Relaxed surfaces of Ba2Ni (C2/m)

Miller indices refer to the conventional cell with roughly a = 16.4 Å, b = 4.4 Å, c = 7.5 Å, beta = 99.8°. A slab's termination, or an adsorbate's site, needn't be the most stable one. Unless it was free, the lattice is the bulk crystal's, which may come from another functional.

A (100) slab (16 Ba and 8 Ni atoms), relaxed in RPBE:
24
Lattice="4.3143 0 0 0 15.1036 0 0 0 28.7999" pbc="T T F"
Ba 2.157 7.139 7.758
Ba 2.157 14.691 7.758
Ba 0 3.144 8.871
Ba 0 10.695 8.871
Ni 0 0.224 10.056
Ni 0 7.776 10.056
Ni 2.157 1.215 10.341
Ni 2.157 8.767 10.341
Ba 2.157 5.925 11.695
Ba 2.157 13.477 11.695
Ba 0 1.899 12.792
Ba 0 9.451 12.792
Ba 0 5.749 16.008
Ba 0 13.301 16.008
Ba 2.157 1.723 17.105
Ba 2.157 9.275 17.105
Ni 2.157 6.433 18.459
Ni 2.157 13.985 18.459
Ni 0 7.424 18.743
Ni 0 14.976 18.743
Ba 0 4.505 19.929
Ba 0 12.056 19.929
Ba 2.157 0.509 21.042
Ba 2.157 8.061 21.042

A (100) slab with C added as an adsorbate (32 Ba, 1 C and 16 Ni atoms), relaxed in RPBE with the first 24 atoms held:
49
Lattice="8.6286 0 0 0 15.1036 0 0 0 28.7999" pbc="T T F"
Ba 2.157 7.139 6.508
Ba 6.471 7.139 6.508
Ba 2.157 14.69 6.508
Ba 6.471 14.69 6.508
Ba 0 3.143 7.621
Ba 4.314 3.143 7.621
Ba 0 10.694 7.621
Ba 4.314 10.694 7.621
Ni 0 0.223 8.807
Ni 4.314 0.223 8.807
Ni 0 7.775 8.807
Ni 4.314 7.775 8.807
Ni 2.157 1.215 9.091
Ni 6.471 1.215 9.091
Ni 2.157 8.767 9.091
Ni 6.471 8.767 9.091
Ba 2.157 5.924 10.444
Ba 6.471 5.924 10.444
Ba 2.157 13.476 10.444
Ba 6.471 13.476 10.444
Ba 0 1.898 11.542
Ba 4.314 1.898 11.542
Ba 0 9.45 11.542
Ba 4.314 9.45 11.542
Ba 4.49 5.741 14.715
Ba 8.606 13.316 14.736
Ba 0.143 5.801 14.8
Ba 4.298 13.258 14.769
Ba 2.192 1.69 15.824
Ba 6.466 1.695 15.856
Ba 2.1 9.283 15.87
Ba 6.389 9.36 15.896
Ni 2.114 13.985 17.179
Ni 6.462 13.984 17.197
Ni 3.004 6.67 17.252
C 1.222 6.827 17.289
Ni 5.683 6.765 17.398
Ni 8.119 7.243 17.492
Ni 4.288 14.891 17.47
Ni 8.607 14.974 17.495
Ni 4.263 8.64 17.958
Ba 0.024 4.526 18.634
Ba 8.562 12.065 18.655
Ba 4.393 4.477 18.837
Ba 4.238 11.975 18.76
Ba 2.132 0.523 19.766
Ba 6.448 0.486 19.794
Ba 1.965 8.075 19.784
Ba 6.306 8.133 20.031

A (100) slab with O added as an adsorbate (32 Ba, 16 Ni and 1 O atoms), relaxed in RPBE with the first 24 atoms held:
49
Lattice="8.6286 0 0 0 15.1036 0 0 0 28.7999" pbc="T T F"
Ba 2.157 7.139 6.508
Ba 6.471 7.139 6.508
Ba 2.157 14.69 6.508
Ba 6.471 14.69 6.508
Ba 0 3.143 7.621
Ba 4.314 3.143 7.621
Ba 0 10.694 7.621
Ba 4.314 10.694 7.621
Ni 0 0.223 8.807
Ni 4.314 0.223 8.807
Ni 0 7.775 8.807
Ni 4.314 7.775 8.807
Ni 2.157 1.215 9.091
Ni 6.471 1.215 9.091
Ni 2.157 8.767 9.091
Ni 6.471 8.767 9.091
Ba 2.157 5.924 10.444
Ba 6.471 5.924 10.444
Ba 2.157 13.476 10.444
Ba 6.471 13.476 10.444
Ba 0 1.898 11.542
Ba 4.314 1.898 11.542
Ba 0 9.45 11.542
Ba 4.314 9.45 11.542
Ba 4.338 5.805 14.762
Ba 8.62 5.805 14.762
Ba 0.035 13.307 14.762
Ba 4.294 13.306 14.762
Ba 6.477 1.645 15.858
Ba 2.163 9.326 15.856
Ba 6.478 9.326 15.878
Ba 2.163 1.852 16.2
Ni 6.478 6.534 17.176
Ni 2.165 6.596 17.2
Ni 6.478 13.847 17.194
Ni 2.162 13.933 17.256
Ni 4.333 7.455 17.485
Ni 8.625 7.454 17.485
Ni 4.352 14.808 17.51
Ni 8.601 14.814 17.512
O 2.164 2.913 18.637
Ba 0.145 4.386 18.723
Ba 4.183 4.386 18.724
Ba 0.021 12.015 18.75
Ba 4.306 12.013 18.75
Ba 6.477 0.408 19.817
Ba 2.163 0.778 19.81
Ba 6.478 7.998 19.826
Ba 2.163 8.086 19.818

A (100) slab with O added as an adsorbate (32 Ba, 16 Ni and 1 O atoms), relaxed in RPBE with the first 24 atoms held:
49
Lattice="8.6286 0 0 0 15.1036 0 0 0 28.7999" pbc="T T F"
Ba 2.157 7.139 6.508
Ba 6.471 7.139 6.508
Ba 2.157 14.69 6.508
Ba 6.471 14.69 6.508
Ba 0 3.143 7.621
Ba 4.314 3.143 7.621
Ba 0 10.694 7.621
Ba 4.314 10.694 7.621
Ni 0 0.223 8.807
Ni 4.314 0.223 8.807
Ni 0 7.775 8.807
Ni 4.314 7.775 8.807
Ni 2.157 1.215 9.091
Ni 6.471 1.215 9.091
Ni 2.157 8.767 9.091
Ni 6.471 8.767 9.091
Ba 2.157 5.924 10.444
Ba 6.471 5.924 10.444
Ba 2.157 13.476 10.444
Ba 6.471 13.476 10.444
Ba 0 1.898 11.542
Ba 4.314 1.898 11.542
Ba 0 9.45 11.542
Ba 4.314 9.45 11.542
Ba 0.002 5.734 14.738
Ba 4.316 5.787 14.73
Ba 0.002 13.34 14.757
Ba 4.316 13.328 14.778
Ba 2.144 1.768 15.903
Ba 6.487 1.768 15.903
Ba 2.152 9.278 15.866
Ba 6.479 9.278 15.865
Ni 2.171 6.45 17.161
Ni 6.46 6.45 17.161
Ni 0.001 7.36 17.228
Ni 2.178 14.024 17.224
Ni 6.453 14.025 17.223
Ni 4.315 7.313 17.452
Ni 0.001 14.957 17.489
Ni 4.315 15.036 17.52
Ba 4.315 4.481 18.623
Ba 0.001 12.102 18.672
Ba 4.315 12.101 18.698
Ba 0.001 4.737 19.08
Ba 2.156 0.515 19.83
Ba 6.475 0.515 19.83
Ba 1.984 7.966 20.027
Ba 6.646 7.966 20.027
O 0.001 6.726 20.498

A (100) slab (32 Ba and 16 Ni atoms), relaxed in RPBE with the first 24 atoms held:
48
Lattice="8.6286 0 0 0 15.1036 0 0 0 28.7999" pbc="T T F"
Ba 2.157 7.139 6.508
Ba 6.471 7.139 6.508
Ba 2.157 14.69 6.508
Ba 6.471 14.69 6.508
Ba 0 3.143 7.621
Ba 4.314 3.143 7.621
Ba 0 10.694 7.621
Ba 4.314 10.694 7.621
Ni 0 0.223 8.807
Ni 4.314 0.223 8.807
Ni 0 7.775 8.807
Ni 4.314 7.775 8.807
Ni 2.157 1.215 9.091
Ni 6.471 1.215 9.091
Ni 2.157 8.767 9.091
Ni 6.471 8.767 9.091
Ba 2.157 5.924 10.444
Ba 6.471 5.924 10.444
Ba 2.157 13.476 10.444
Ba 6.471 13.476 10.444
Ba 0 1.898 11.542
Ba 4.314 1.898 11.542
Ba 0 9.45 11.542
Ba 4.314 9.45 11.542
Ba 0.002 5.778 14.761
Ba 4.314 5.777 14.761
Ba 0 13.331 14.762
Ba 4.316 13.331 14.762
Ba 2.158 1.752 15.858
Ba 6.472 1.754 15.855
Ba 2.158 9.304 15.857
Ba 6.472 9.301 15.856
Ni 2.158 6.465 17.217
Ni 6.472 6.462 17.214
Ni 2.158 14.016 17.218
Ni 6.472 14.021 17.215
Ni 0.001 7.448 17.495
Ni 4.315 7.447 17.496
Ni 0.002 15.005 17.499
Ni 4.314 15.005 17.499
Ba 0.001 4.527 18.683
Ba 4.315 4.527 18.683
Ba 0 12.082 18.682
Ba 4.316 12.082 18.682
Ba 2.158 0.531 19.802
Ba 6.472 0.534 19.8
Ba 2.158 8.082 19.801
Ba 6.472 8.08 19.798

A (100) slab (8 Ba and 4 Ni atoms), relaxed in RPBE:
12
Lattice="4.3143 0 0 0 15.1036 0 0 0 20.8105" pbc="T T F"
Ba 2.157 7.399 7.922
Ba 2.157 14.95 7.922
Ba 0 3.385 9.021
Ba 0 10.937 9.021
Ni 0 0.464 10.251
Ni 0 8.016 10.251
Ni 2.157 1.496 10.56
Ni 2.157 9.048 10.56
Ba 2.157 6.127 11.79
Ba 2.157 13.679 11.79
Ba 0 2.113 12.889
Ba 0 9.665 12.889

A (100) slab with N added as an adsorbate (16 Ba, 1 N and 8 Ni atoms), relaxed in RPBE with the first 12 atoms held:
25
Lattice="8.6286 0 0 0 15.1036 0 0 0 20.8105" pbc="T T F"
Ba 2.157 7.399 6.672
Ba 6.471 7.399 6.672
Ba 2.157 14.95 6.672
Ba 6.471 14.95 6.672
Ba 0 3.385 7.771
Ba 4.314 3.385 7.771
Ba 0 10.937 7.771
Ba 4.314 10.937 7.771
Ni 0 0.464 9.001
Ni 4.314 0.464 9.001
Ni 0 8.016 9.001
Ni 4.314 8.016 9.001
Ni 2.157 1.413 9.303
Ni 6.472 8.993 9.307
Ni 2.157 9.081 9.294
Ni 6.471 1.551 9.44
Ba 2.157 6.177 10.508
Ba 2.157 13.655 10.516
Ba 6.471 6.109 10.569
Ba 6.472 14.006 10.894
N 6.472 1.607 11.277
Ba 4.323 9.68 11.636
Ba 8.62 9.679 11.636
Ba 0.073 2.205 11.879
Ba 4.243 2.206 11.877

A (100) slab with N added as an adsorbate (16 Ba, 1 N and 8 Ni atoms), relaxed in RPBE with the first 12 atoms held:
25
Lattice="8.6286 0 0 0 15.1036 0 0 0 20.8105" pbc="T T F"
Ba 2.157 7.399 6.672
Ba 6.471 7.399 6.672
Ba 2.157 14.95 6.672
Ba 6.471 14.95 6.672
Ba 0 3.385 7.771
Ba 4.314 3.385 7.771
Ba 0 10.937 7.771
Ba 4.314 10.937 7.771
Ni 0 0.464 9.001
Ni 4.314 0.464 9.001
Ni 0 8.016 9.001
Ni 4.314 8.016 9.001
Ni 2.207 9.145 9.16
Ni 6.422 9.145 9.16
Ni 2.162 1.47 9.308
Ni 6.467 1.47 9.308
N 0 7.011 10.536
Ba 2.148 13.628 10.504
Ba 6.481 13.628 10.504
Ba 2.222 6.034 10.673
Ba 6.407 6.034 10.673
Ba 0 2.039 11.646
Ba 4.314 9.716 11.581
Ba 4.314 1.954 11.689
Ba 0 9.309 11.707

A (100) slab with N added as an adsorbate (16 Ba, 1 N and 8 Ni atoms), relaxed in RPBE with the first 12 atoms held:
25
Lattice="8.6286 0 0 0 15.1036 0 0 0 20.8105" pbc="T T F"
Ba 2.157 7.399 6.672
Ba 6.471 7.399 6.672
Ba 2.157 14.95 6.672
Ba 6.471 14.95 6.672
Ba 0 3.385 7.771
Ba 4.314 3.385 7.771
Ba 0 10.937 7.771
Ba 4.314 10.937 7.771
Ni 0 0.464 9.001
Ni 4.314 0.464 9.001
Ni 0 8.016 9.001
Ni 4.314 8.016 9.001
Ni 2.157 1.488 9.284
Ni 6.471 1.459 9.272
Ni 2.157 9.059 9.277
Ni 6.472 9.105 9.312
N 6.473 10.872 9.912
Ba 6.473 13.421 10.486
Ba 2.159 13.733 10.491
Ba 2.158 6.244 10.609
Ba 6.472 6.193 10.618
Ba 4.457 9.959 11.519
Ba 8.488 9.959 11.518
Ba 4.332 2.086 11.622
Ba 8.614 2.087 11.622

A (100) slab (16 Ba and 8 Ni atoms), relaxed in RPBE with the first 12 atoms held:
24
Lattice="8.6286 0 0 0 15.1036 0 0 0 20.8105" pbc="T T F"
Ba 2.157 7.399 6.672
Ba 6.471 7.399 6.672
Ba 2.157 14.95 6.672
Ba 6.471 14.95 6.672
Ba 0 3.385 7.771
Ba 4.314 3.385 7.771
Ba 0 10.937 7.771
Ba 4.314 10.937 7.771
Ni 0 0.464 9.001
Ni 4.314 0.464 9.001
Ni 0 8.016 9.001
Ni 4.314 8.016 9.001
Ni 2.157 1.483 9.304
Ni 6.471 1.484 9.305
Ni 2.157 9.037 9.305
Ni 6.472 9.039 9.306
Ba 2.157 6.128 10.55
Ba 6.471 6.13 10.551
Ba 2.157 13.679 10.553
Ba 6.472 13.68 10.554
Ba 0.001 2.113 11.637
Ba 4.315 2.113 11.635
Ba 0 9.664 11.636
Ba 4.314 9.664 11.637
